Relaxed structures from a DFT study of S at the Σ5 (001) twist grain boundary in fcc Cu

They can include metastable forms and reference structures, such as a clean host or a free molecule. Learned potentials proposed many of the starting structures, and made any amorphous part.

A periodic cell (Cu149S), relaxed in r2SCAN with the first 20 atoms held:
150
Lattice="5.6536 5.6536 0 -5.6536 5.6536 0 -2.8221 -0.5261 27.4167" pbc="T T T"
Cu 0.778 2.521 0.184
Cu -0.217 4.824 0.183
Cu -3.695 6.005 0.18
Cu 1.959 6.004 0.18
Cu -1.391 6.999 0.187
Cu 4.263 6.999 0.187
Cu 0.778 8.175 0.184
Cu -0.217 10.479 0.183
Cu -1.39 2.632 25.441
Cu -3.695 3.625 25.447
Cu -5.87 4.803 25.442
Cu -0.216 4.804 25.442
Cu -4.876 7.107 25.445
Cu 0.778 7.106 25.445
Cu -1.39 8.286 25.441
Cu -3.695 9.279 25.447
Cu -2.543 0.307 25.665
Cu -2.543 5.96 25.665
Cu -5.37 3.142 27.379
Cu 0.284 3.142 27.379
Cu -0.863 3.127 1.921
Cu -4.204 4.238 1.916
Cu 1.449 4.237 1.917
Cu -1.978 5.353 1.921
Cu 3.675 5.354 1.921
Cu -3.089 7.664 1.919
Cu 2.564 7.664 1.92
Cu -0.862 8.781 1.922
Cu 0.294 0.855 1.981
Cu 0.295 6.509 1.984
Cu -1.399 1.431 3.721
Cu 0.87 2.567 3.722
Cu -2.523 3.691 3.734
Cu 3.13 3.69 3.734
Cu -0.261 4.813 3.722
Cu -3.646 5.952 3.721
Cu 2.008 5.951 3.721
Cu -1.4 7.084 3.723
Cu 0.87 8.222 3.72
Cu -0.261 10.468 3.721
Cu 0.314 0.872 5.507
Cu -0.816 3.134 5.515
Cu -4.209 4.266 5.514
Cu 1.444 4.269 5.515
Cu -1.943 5.396 5.515
Cu 3.708 5.395 5.514
Cu 0.315 6.525 5.504
Cu -3.078 7.657 5.516
Cu 2.573 7.654 5.512
Cu -0.813 8.786 5.513
Cu -1.375 1.444 7.296
Cu 0.89 2.583 7.296
Cu -2.501 3.707 7.298
Cu -0.244 4.843 7.311
Cu -3.631 5.968 7.297
Cu 2.018 5.966 7.305
Cu -1.366 7.103 7.303
Cu 0.896 8.227 7.303
Cu -2.499 9.364 7.298
Cu -0.241 10.49 7.302
Cu -3.055 2.02 9.092
Cu -0.802 3.144 9.093
Cu -4.178 4.279 9.091
Cu 1.474 4.282 9.093
Cu -1.933 5.412 9.095
Cu 3.723 5.413 9.098
Cu -5.319 6.55 9.06
Cu 0.336 6.549 9.1
Cu -3.055 7.679 9.078
Cu -0.794 8.798 9.092
Cu -5.88 4.819 10.825
Cu -0.215 4.843 10.845
Cu -1.398 1.492 10.899
Cu 0.952 2.628 10.876
Cu -2.502 3.699 10.923
Cu -3.578 5.999 10.871
Cu 2.05 6.018 10.9
Cu -1.375 7.122 10.894
Cu 0.923 8.241 10.909
Cu -2.483 9.361 10.915
S -5.309 6.603 12.474
Cu -1.869 5.338 12.646
Cu 3.802 5.39 12.647
Cu 0.263 6.513 12.634
Cu -0.7 3.185 12.691
Cu -4.215 4.395 12.676
Cu 1.508 4.419 12.677
Cu -0.721 8.797 12.68
Cu -3.142 2.052 12.886
Cu -2.989 7.689 12.863
Cu -0.291 4.809 14.603
Cu -6.02 4.714 14.679
Cu -4.884 7.081 14.7
Cu -1.531 2.505 14.829
Cu -3.696 3.643 14.842
Cu 1.986 3.61 14.826
Cu -2.65 5.925 14.801
Cu 2.966 5.929 14.791
Cu 0.82 7.126 14.828
Cu -1.481 8.103 14.814
Cu -0.895 0.811 16.524
Cu 0.221 3.094 16.518
Cu -4.323 5.359 16.54
Cu -3.16 1.954 16.618
Cu -2.007 4.246 16.556
Cu 1.337 5.34 16.557
Cu -0.885 6.464 16.555
Cu -3.181 7.597 16.577
Cu 0.221 8.761 16.578
Cu -2.019 9.885 16.556
Cu -1.444 2.534 18.341
Cu -3.718 3.675 18.344
Cu 1.93 3.662 18.337
Cu -2.588 5.923 18.344
Cu 3.071 5.914 18.347
Cu -4.861 7.057 18.344
Cu -1.462 8.186 18.339
Cu -5.98 4.8 18.355
Cu -0.324 4.785 18.351
Cu 0.797 7.052 18.354
Cu -0.882 0.847 20.131
Cu -3.142 1.975 20.119
Cu -5.406 3.105 20.134
Cu 0.252 3.106 20.14
Cu -2.011 4.234 20.129
Cu -4.273 5.368 20.129
Cu 1.381 5.364 20.129
Cu -0.884 6.497 20.128
Cu -3.146 7.629 20.123
Cu -2.012 9.886 20.129
Cu -2.568 0.287 21.903
Cu -1.444 2.546 21.915
Cu -3.69 3.677 21.911
Cu -5.959 4.817 21.914
Cu -0.306 4.817 21.915
Cu -2.568 5.94 21.905
Cu -4.827 7.063 21.916
Cu 0.827 7.064 21.913
Cu -1.443 8.198 21.915
Cu -3.688 9.331 21.917
Cu -5.381 3.121 23.65
Cu -3.112 1.966 23.712
Cu 0.272 3.122 23.65
Cu -2.002 4.275 23.709
Cu -4.227 5.391 23.711
Cu 1.427 5.393 23.711
Cu -6.539 6.504 23.713
Cu -0.884 6.503 23.712
Cu -3.112 7.618 23.714
Cu -1.999 9.93 23.71

A periodic cell (Cu149S), relaxed in r2SCAN with the first 20 atoms held:
150
Lattice="5.6536 5.6536 0 -5.6536 5.6536 0 -2.8221 -0.5261 27.4167" pbc="T T T"
Cu 0.778 2.521 0.184
Cu -0.217 4.824 0.183
Cu -3.695 6.005 0.18
Cu 1.959 6.004 0.18
Cu -1.391 6.999 0.187
Cu 4.263 6.999 0.187
Cu 0.778 8.175 0.184
Cu -0.217 10.479 0.183
Cu -1.39 2.632 25.441
Cu -3.695 3.625 25.447
Cu -5.87 4.803 25.442
Cu -0.216 4.804 25.442
Cu -4.876 7.107 25.445
Cu 0.778 7.106 25.445
Cu -1.39 8.286 25.441
Cu -3.695 9.279 25.447
Cu -2.543 0.307 25.665
Cu -2.543 5.96 25.665
Cu -5.37 3.142 27.379
Cu 0.284 3.142 27.379
Cu -0.874 3.108 1.917
Cu -4.217 4.22 1.914
Cu 1.439 4.22 1.913
Cu -1.99 5.335 1.914
Cu 3.665 5.335 1.914
Cu -3.101 7.646 1.918
Cu 2.552 7.646 1.918
Cu -0.874 8.762 1.918
Cu 0.284 0.836 1.98
Cu 0.284 6.491 1.978
Cu -1.422 1.395 3.715
Cu 0.849 2.533 3.715
Cu -2.545 3.655 3.725
Cu 3.108 3.656 3.726
Cu -0.283 4.778 3.712
Cu -3.667 5.916 3.717
Cu 1.987 5.916 3.715
Cu -1.423 7.047 3.714
Cu 0.847 8.186 3.717
Cu -0.284 10.432 3.715
Cu 0.282 0.821 5.493
Cu -0.847 3.083 5.503
Cu -4.241 4.213 5.503
Cu 1.411 4.215 5.504
Cu -1.976 5.34 5.503
Cu 3.675 5.343 5.504
Cu 0.281 6.471 5.492
Cu -3.111 7.605 5.506
Cu 2.542 7.605 5.506
Cu -0.85 8.734 5.502
Cu -1.411 1.376 7.285
Cu 0.847 2.509 7.288
Cu -2.544 3.64 7.288
Cu -0.282 4.769 7.3
Cu -3.677 5.897 7.283
Cu 1.974 5.901 7.284
Cu -1.411 7.027 7.282
Cu 0.843 8.162 7.283
Cu -2.544 9.296 7.289
Cu -0.282 10.422 7.286
Cu -0.852 3.053 9.076
Cu -4.242 4.19 9.075
Cu 1.423 4.198 9.079
Cu -1.992 5.33 9.074
Cu 3.672 5.337 9.069
Cu -5.363 6.454 9.071
Cu 0.282 6.468 9.075
Cu -3.103 7.586 9.059
Cu 2.538 7.589 9.058
Cu -0.853 8.714 9.073
Cu 0.884 2.462 10.849
Cu -5.942 4.756 10.823
Cu -0.295 4.76 10.797
Cu -1.435 1.361 10.873
Cu -2.57 3.595 10.864
Cu -3.662 5.899 10.884
Cu 1.996 5.922 10.87
Cu -1.441 7.029 10.885
Cu 0.857 8.136 10.88
Cu -2.538 9.263 10.869
Cu 1.435 4.208 12.534
Cu -0.809 3.017 12.552
Cu -4.278 4.241 12.619
Cu -2.006 5.252 12.624
Cu -5.423 6.42 12.627
Cu 0.235 6.448 12.611
Cu -0.781 8.732 12.639
Cu 3.688 5.258 12.651
Cu -3.119 1.949 12.847
Cu -3.09 7.583 12.851
S -0.179 4.601 14.204
Cu -5.946 4.833 14.579
Cu -1.435 2.565 14.819
Cu -3.626 3.724 14.817
Cu 2.058 3.728 14.794
Cu -2.604 6.015 14.825
Cu 3.083 6.052 14.808
Cu -4.777 7.139 14.797
Cu 0.857 7.238 14.79
Cu -1.463 8.207 14.826
Cu -0.826 0.887 16.546
Cu -1.965 9.976 16.55
Cu -3.113 2.039 16.602
Cu 0.283 3.171 16.584
Cu -1.988 4.309 16.606
Cu -4.268 5.404 16.553
Cu 1.411 5.442 16.576
Cu -0.845 6.563 16.59
Cu -3.118 7.688 16.604
Cu 0.258 8.839 16.558
Cu -2.535 0.334 18.359
Cu -1.41 2.596 18.35
Cu -3.693 3.725 18.368
Cu 1.976 3.734 18.35
Cu -5.94 4.857 18.362
Cu -0.282 4.86 18.36
Cu -2.549 5.986 18.357
Cu -4.813 7.11 18.359
Cu 0.841 7.121 18.355
Cu -1.416 8.264 18.367
Cu -0.85 0.896 20.141
Cu -3.111 2.024 20.131
Cu 0.282 3.153 20.147
Cu -1.979 4.283 20.139
Cu -4.242 5.415 20.141
Cu 1.413 5.416 20.139
Cu -0.852 6.548 20.14
Cu -3.114 7.678 20.132
Cu -1.982 9.941 20.142
Cu -5.374 3.152 20.153
Cu -2.546 0.322 21.915
Cu -1.423 2.581 21.922
Cu -3.667 3.711 21.924
Cu -5.938 4.849 21.922
Cu -0.284 4.849 21.92
Cu -2.546 5.974 21.911
Cu -4.805 7.096 21.924
Cu 0.848 7.097 21.921
Cu -1.425 8.234 21.925
Cu -3.668 9.365 21.921
Cu -3.101 1.983 23.716
Cu -5.371 3.138 23.654
Cu 0.284 3.139 23.652
Cu -1.989 4.294 23.716
Cu -4.216 5.408 23.717
Cu 1.438 5.408 23.715
Cu -6.526 6.521 23.715
Cu -0.873 6.52 23.712
Cu -3.102 7.635 23.716
Cu -1.99 9.948 23.716

A periodic cell (Cu149S), relaxed in r2SCAN with the first 20 atoms held:
150
Lattice="5.6536 5.6536 0 -5.6536 5.6536 0 -2.8221 -0.5261 27.4167" pbc="T T T"
Cu 0.778 2.521 0.184
Cu -0.217 4.824 0.183
Cu -3.695 6.005 0.18
Cu 1.959 6.004 0.18
Cu -1.391 6.999 0.187
Cu 4.263 6.999 0.187
Cu 0.778 8.175 0.184
Cu -0.217 10.479 0.183
Cu -1.39 2.632 25.441
Cu -3.695 3.625 25.447
Cu -5.87 4.803 25.442
Cu -0.216 4.804 25.442
Cu -4.876 7.107 25.445
Cu 0.778 7.106 25.445
Cu -1.39 8.286 25.441
Cu -3.695 9.279 25.447
Cu -2.543 0.307 25.665
Cu -2.543 5.96 25.665
Cu -5.37 3.142 27.379
Cu 0.284 3.142 27.379
Cu -0.874 3.118 1.92
Cu -4.216 4.229 1.917
Cu 1.437 4.228 1.918
Cu -1.99 5.344 1.918
Cu 3.664 5.345 1.919
Cu -3.101 7.654 1.922
Cu 2.552 7.655 1.921
Cu -0.874 8.772 1.92
Cu 0.283 0.845 1.981
Cu 0.283 6.5 1.981
Cu -1.421 1.411 3.72
Cu 0.848 2.549 3.721
Cu -2.547 3.673 3.732
Cu 3.109 3.675 3.731
Cu -0.284 4.796 3.72
Cu -3.669 5.931 3.721
Cu 1.987 5.934 3.721
Cu -1.423 7.067 3.721
Cu 0.846 8.207 3.72
Cu -0.284 10.45 3.724
Cu 0.286 0.844 5.508
Cu -0.85 3.104 5.508
Cu -4.243 4.236 5.518
Cu 1.413 4.24 5.509
Cu -1.98 5.369 5.51
Cu 3.675 5.374 5.518
Cu 0.282 6.503 5.497
Cu -3.112 7.63 5.515
Cu 2.541 7.631 5.514
Cu -0.854 8.762 5.518
Cu -1.412 1.411 7.298
Cu 0.845 2.547 7.302
Cu -2.54 3.671 7.304
Cu -0.282 4.805 7.283
Cu -3.677 5.932 7.3
Cu 1.97 5.937 7.301
Cu -1.414 7.06 7.302
Cu 0.843 8.195 7.299
Cu -2.548 9.331 7.3
Cu -0.284 10.458 7.31
Cu -0.854 3.081 9.089
Cu -4.238 4.238 9.094
Cu 1.435 4.236 9.089
Cu -2.005 5.373 9.089
Cu 3.667 5.37 9.093
Cu -5.374 6.505 9.095
Cu 0.285 6.529 9.091
Cu -3.111 7.63 9.087
Cu 2.541 7.63 9.086
Cu -0.85 8.756 9.094
Cu -5.941 4.805 10.842
S -0.281 4.806 10.835
Cu -1.429 1.405 10.91
Cu 0.902 2.495 10.916
Cu -2.593 3.621 10.916
Cu -3.687 5.947 10.909
Cu 2.026 5.991 10.917
Cu -1.471 7.112 10.919
Cu 0.861 8.205 10.908
Cu -2.537 9.316 10.907
Cu -0.768 3.104 12.667
Cu -4.275 4.307 12.655
Cu 1.409 4.32 12.661
Cu -1.987 5.286 12.673
Cu 3.698 5.303 12.662
Cu -5.442 6.471 12.659
Cu 0.2 6.504 12.668
Cu -0.782 8.793 12.657
Cu -3.11 1.984 12.876
Cu -3.113 7.637 12.874
Cu -5.938 4.819 14.592
Cu -0.286 4.819 14.61
Cu -1.443 2.499 14.817
Cu -3.603 3.678 14.813
Cu 2.04 3.669 14.813
Cu -2.607 5.981 14.816
Cu 3.041 5.972 14.815
Cu -4.792 7.154 14.81
Cu 0.871 7.15 14.812
Cu -1.434 8.147 14.817
Cu -0.843 0.842 16.545
Cu -4.267 5.383 16.543
Cu 0.276 8.807 16.543
Cu -1.956 9.919 16.545
Cu -3.112 1.998 16.607
Cu 0.271 3.149 16.553
Cu -1.958 4.269 16.556
Cu 1.389 5.379 16.552
Cu -0.837 6.497 16.554
Cu -3.113 7.651 16.607
Cu -1.409 2.562 18.345
Cu -3.679 3.702 18.346
Cu 1.978 3.698 18.345
Cu -5.937 4.823 18.35
Cu -2.546 5.949 18.343
Cu 3.11 5.946 18.344
Cu -4.817 7.084 18.346
Cu 0.84 7.088 18.344
Cu -1.405 8.219 18.345
Cu -0.282 4.823 18.355
Cu -0.85 0.867 20.13
Cu -3.112 1.998 20.12
Cu -5.371 3.13 20.14
Cu 0.283 3.128 20.138
Cu -1.978 4.258 20.129
Cu -4.242 5.39 20.13
Cu 1.412 5.389 20.129
Cu -0.85 6.522 20.129
Cu -3.112 7.651 20.12
Cu -1.977 9.911 20.13
Cu -2.547 0.302 21.905
Cu -1.422 2.562 21.915
Cu -3.666 3.694 21.915
Cu -5.936 4.833 21.917
Cu -0.283 4.832 21.917
Cu -2.546 5.956 21.904
Cu -4.804 7.08 21.915
Cu 0.849 7.08 21.913
Cu -1.423 8.215 21.915
Cu -3.667 9.347 21.913
Cu -5.37 3.129 23.649
Cu 0.284 3.128 23.649
Cu -3.1 1.973 23.713
Cu -1.989 4.284 23.712
Cu -4.214 5.4 23.713
Cu 1.439 5.4 23.713
Cu -6.527 6.512 23.71
Cu -0.874 6.512 23.711
Cu -3.101 7.627 23.713
Cu -1.989 9.937 23.71

A periodic cell (Cu150S), relaxed in r2SCAN with the first 20 atoms held:
151
Lattice="5.6536 5.6536 0 -5.6536 5.6536 0 -2.8221 -0.5261 27.4167" pbc="T T T"
Cu 0.778 2.521 0.184
Cu -0.217 4.824 0.183
Cu -3.695 6.005 0.18
Cu 1.959 6.004 0.18
Cu -1.391 6.999 0.187
Cu 4.263 6.999 0.187
Cu 0.778 8.175 0.184
Cu -0.217 10.479 0.183
Cu -1.39 2.632 25.441
Cu -3.695 3.625 25.447
Cu -5.87 4.803 25.442
Cu -0.216 4.804 25.442
Cu -4.876 7.107 25.445
Cu 0.778 7.106 25.445
Cu -1.39 8.286 25.441
Cu -3.695 9.279 25.447
Cu -2.543 0.307 25.665
Cu -2.543 5.96 25.665
Cu -5.37 3.142 27.379
Cu 0.284 3.142 27.379
Cu -0.887 3.099 1.911
Cu -4.229 4.211 1.91
Cu 1.426 4.21 1.909
Cu -2.003 5.325 1.906
Cu 3.653 5.324 1.906
Cu -3.115 7.637 1.914
Cu 2.54 7.637 1.912
Cu -0.887 8.753 1.912
Cu 0.271 0.826 1.974
Cu 0.269 6.481 1.972
Cu -1.446 1.374 3.702
Cu 0.823 2.514 3.706
Cu -2.571 3.637 3.713
Cu 3.084 3.637 3.714
Cu -0.308 4.759 3.7
Cu -3.693 5.897 3.706
Cu 1.963 5.897 3.701
Cu -1.45 7.027 3.703
Cu 0.82 8.168 3.703
Cu -0.309 10.414 3.706
Cu 0.243 0.794 5.483
Cu -0.888 3.053 5.485
Cu -4.278 4.184 5.485
Cu 1.375 4.186 5.485
Cu -2.014 5.311 5.486
Cu 3.637 5.316 5.489
Cu 0.244 6.446 5.47
Cu -3.148 7.577 5.492
Cu 2.506 7.576 5.482
Cu -0.89 8.705 5.487
Cu -1.471 1.344 7.265
Cu 0.793 2.482 7.269
Cu -2.593 3.593 7.273
Cu -0.332 4.735 7.265
Cu -3.719 5.854 7.251
Cu 1.915 5.866 7.258
Cu -1.449 6.987 7.263
Cu 0.8 8.12 7.256
Cu -2.6 9.262 7.274
Cu -0.335 10.382 7.265
Cu -4.295 4.141 9.046
Cu -2.034 5.269 9.05
Cu 3.592 5.304 9.039
Cu -5.422 6.403 9.01
Cu -3.158 7.527 9.007
Cu -0.893 8.672 9.032
Cu -0.913 3.024 9.054
Cu 1.33 4.171 9.073
Cu 0.218 6.408 9.079
Cu 2.453 7.53 9.06
Cu -1.492 1.334 10.812
Cu 0.823 2.359 10.752
Cu -2.646 3.527 10.829
Cu -6.008 4.753 10.767
Cu -1.516 6.971 10.811
Cu -2.605 9.231 10.756
Cu -0.396 4.717 10.905
Cu -3.694 5.789 10.852
Cu 1.89 5.852 10.903
Cu 0.741 8.079 10.891
Cu 1.43 3.747 12.55
Cu -0.787 2.917 12.582
Cu -4.513 4.147 12.623
Cu 3.738 5.368 12.618
Cu -5.372 6.404 12.595
Cu -1.035 8.825 12.555
Cu -2.235 4.823 12.828
Cu -3.019 7.312 12.8
Cu -3.062 2.153 12.853
Cu -0.568 6.545 12.984
S 1.557 5.781 13.357
Cu -5.886 4.893 14.618
Cu -0.283 4.783 14.716
Cu -4.748 7.255 14.741
Cu -3.56 3.835 14.81
Cu -1.384 8.273 14.834
Cu -1.409 2.623 14.852
Cu 2.111 3.752 14.863
Cu -2.484 6.081 14.856
Cu 3.219 6.076 14.922
Cu 0.891 7.335 14.872
Cu -0.763 0.934 16.583
Cu -3.068 2.099 16.645
Cu 0.329 3.208 16.59
Cu -1.914 4.353 16.607
Cu -4.208 5.49 16.554
Cu 1.444 5.463 16.619
Cu -0.781 6.591 16.595
Cu -3.074 7.733 16.621
Cu 0.33 8.914 16.59
Cu -1.899 9.993 16.605
Cu -2.496 0.368 18.371
Cu -1.364 2.63 18.382
Cu -3.634 3.783 18.38
Cu 2.018 3.76 18.381
Cu -5.885 4.897 18.389
Cu -0.242 4.89 18.388
Cu -2.507 6.027 18.371
Cu -4.77 7.15 18.384
Cu 0.881 7.162 18.379
Cu -1.368 8.285 18.379
Cu -3.081 2.052 20.144
Cu -0.819 0.921 20.157
Cu -5.337 3.182 20.163
Cu 0.316 3.182 20.166
Cu -1.945 4.313 20.154
Cu -4.205 5.445 20.163
Cu 1.447 5.444 20.15
Cu -0.818 6.574 20.154
Cu -3.079 7.704 20.151
Cu -1.946 9.966 20.15
Cu -2.525 0.338 21.921
Cu -1.402 2.601 21.93
Cu -3.645 3.73 21.932
Cu -5.915 4.867 21.933
Cu -0.259 4.869 21.934
Cu -2.521 5.991 21.924
Cu -4.782 7.116 21.932
Cu 0.87 7.114 21.931
Cu -1.4 8.253 21.93
Cu -3.644 9.385 21.933
Cu -3.089 1.992 23.719
Cu -5.359 3.147 23.658
Cu 0.295 3.148 23.659
Cu -1.978 4.304 23.722
Cu -4.203 5.419 23.723
Cu 1.452 5.418 23.726
Cu -6.516 6.53 23.716
Cu -0.862 6.531 23.719
Cu -3.089 7.646 23.719
Cu -1.978 9.958 23.722

A periodic cell (Cu149S), relaxed in r2SCAN with the first 20 atoms held:
150
Lattice="5.6536 5.6536 0 -5.6536 5.6536 0 -2.8221 -0.5261 27.4167" pbc="T T T"
Cu 0.778 2.521 0.184
Cu -0.217 4.824 0.183
Cu -3.695 6.005 0.18
Cu 1.959 6.004 0.18
Cu -1.391 6.999 0.187
Cu 4.263 6.999 0.187
Cu 0.778 8.175 0.184
Cu -0.217 10.479 0.183
Cu -1.39 2.632 25.441
Cu -3.695 3.625 25.447
Cu -5.87 4.803 25.442
Cu -0.216 4.804 25.442
Cu -4.876 7.107 25.445
Cu 0.778 7.106 25.445
Cu -1.39 8.286 25.441
Cu -3.695 9.279 25.447
Cu -2.543 0.307 25.665
Cu -2.543 5.96 25.665
Cu -5.37 3.142 27.379
Cu 0.284 3.142 27.379
Cu -0.882 3.13 1.919
Cu -4.224 4.241 1.92
Cu 1.429 4.241 1.92
Cu -1.997 5.357 1.922
Cu 3.656 5.357 1.919
Cu -3.109 7.669 1.92
Cu 2.544 7.668 1.919
Cu -0.881 8.784 1.919
Cu 0.276 0.858 1.983
Cu 0.276 6.513 1.983
Cu -1.437 1.436 3.721
Cu 0.831 2.575 3.724
Cu -2.56 3.697 3.732
Cu 3.093 3.699 3.732
Cu -0.299 4.82 3.722
Cu -3.683 5.958 3.723
Cu 1.972 5.959 3.722
Cu -1.436 7.091 3.721
Cu 0.833 8.228 3.723
Cu -0.3 10.473 3.721
Cu 0.259 0.881 5.504
Cu -0.873 3.145 5.515
Cu -4.263 4.279 5.515
Cu 1.389 4.277 5.515
Cu -2 5.405 5.515
Cu 3.653 5.406 5.517
Cu 0.258 6.534 5.504
Cu -3.133 7.666 5.512
Cu 2.519 7.668 5.516
Cu -0.871 8.795 5.514
Cu -1.44 1.462 7.296
Cu 0.816 2.591 7.295
Cu -2.577 3.726 7.306
Cu 3.08 3.716 7.296
Cu -0.314 4.848 7.312
Cu -3.705 5.99 7.303
Cu 1.941 5.983 7.298
Cu -1.439 7.108 7.305
Cu 0.814 8.245 7.298
Cu -0.31 10.504 7.304
Cu -0.884 3.161 9.097
Cu -4.272 4.3 9.092
Cu 1.382 4.289 9.094
Cu -2.023 5.43 9.1
Cu 3.631 5.427 9.06
Cu -5.405 6.571 9.091
Cu 0.244 6.567 9.096
Cu -3.148 7.693 9.09
Cu 2.502 7.691 9.08
Cu -0.889 8.816 9.099
Cu -5.945 4.871 10.822
Cu -0.317 4.879 10.847
Cu -1.47 1.518 10.875
Cu 0.829 2.592 10.923
Cu -2.593 3.719 10.893
Cu -3.711 6.017 10.908
Cu 1.9 6.046 10.877
Cu -1.493 7.147 10.902
Cu 0.82 8.265 10.917
Cu -2.619 9.353 10.899
S 3.588 5.437 12.475
Cu -0.806 3.227 12.648
Cu -1.988 5.358 12.635
Cu -0.861 8.903 12.646
Cu -4.268 4.374 12.675
Cu 1.343 4.402 12.693
Cu -5.512 6.536 12.676
Cu 0.104 6.605 12.68
Cu -3.159 2.108 12.863
Cu -3.176 7.616 12.886
Cu -0.275 4.813 14.604
Cu -5.836 4.742 14.678
Cu 3.104 5.877 14.699
Cu -1.391 2.455 14.804
Cu -3.566 3.627 14.811
Cu 2.027 3.573 14.83
Cu -2.588 5.929 14.83
Cu -4.761 7.066 14.842
Cu 0.927 7.091 14.823
Cu -1.396 8.073 14.793
Cu -0.824 0.784 16.539
Cu 1.441 5.327 16.518
Cu -1.93 9.866 16.524
Cu -3.062 1.925 16.577
Cu 0.29 3.1 16.558
Cu -1.926 4.221 16.554
Cu -4.226 5.329 16.576
Cu -0.803 6.444 16.558
Cu -3.072 7.602 16.619
Cu 0.304 8.742 16.553
Cu -1.385 2.519 18.346
Cu -3.648 3.644 18.338
Cu 2.003 3.661 18.342
Cu 3.135 5.901 18.343
Cu -4.794 7.046 18.343
Cu 0.874 7.038 18.338
Cu -1.377 8.179 18.348
Cu -5.916 4.779 18.354
Cu -0.247 4.78 18.352
Cu -2.514 5.906 18.352
Cu -3.092 1.963 20.123
Cu -5.347 3.094 20.138
Cu 0.304 3.095 20.141
Cu -1.956 4.224 20.127
Cu -4.221 5.353 20.123
Cu 1.434 5.357 20.131
Cu -6.485 6.489 20.129
Cu -0.827 6.489 20.129
Cu -3.092 7.62 20.12
Cu -1.959 9.879 20.131
Cu -2.532 0.28 21.906
Cu -1.409 2.539 21.916
Cu -3.651 3.671 21.915
Cu -5.923 4.81 21.914
Cu -0.27 4.81 21.915
Cu -2.532 5.934 21.903
Cu -4.79 7.054 21.913
Cu 0.863 7.057 21.917
Cu -1.407 8.193 21.912
Cu -3.652 9.325 21.916
Cu -5.363 3.117 23.648
Cu 0.292 3.116 23.648
Cu -3.094 1.962 23.716
Cu -1.982 4.274 23.71
Cu -4.208 5.388 23.714
Cu 1.446 5.388 23.715
Cu -6.519 6.5 23.71
Cu -0.866 6.5 23.71
Cu -3.093 7.616 23.713
Cu -1.982 9.926 23.711
